Relaxed surfaces of ErNbO4 (C2/c)

Miller indices refer to the conventional cell with roughly a = 7.1 Å, b = 10.9 Å, c = 5.1 Å, beta = 132.1°. A slab's termination, or an adsorbate's site, needn't be the most stable one. Unless it was free, the lattice is the bulk crystal's, which may come from another functional.

A (010) slab (4 Er, 4 Nb and 16 O atoms), relaxed in r2SCAN:
24
Lattice="5.0674 0 0 -0.354 5.2257 0 0 0 25.3176" pbc="T T F"
O 4.837 1.092 7.646
O 2.41 4.133 7.646
Er 1.09 2.613 8.635
Nb 3.801 0 8.675
O 2.577 1.259 9.508
O 4.67 3.967 9.508
O 0.107 1.332 10.328
O 2.073 3.894 10.328
Nb 1.267 0 11.091
Er 3.623 2.613 11.341
O 2.489 0.851 12.198
O 4.758 4.374 12.198
O 4.935 1.762 13.12
O 2.312 3.464 13.12
Er 3.801 0 13.976
Nb 1.09 2.613 14.226
O 2.25 1.281 14.989
O -0.07 3.945 14.989
O 4.847 1.354 15.809
O 2.4 3.871 15.809
Nb 3.623 2.613 16.643
Er 1.267 0 16.683
O 2.587 1.521 17.671
O 4.66 3.705 17.671
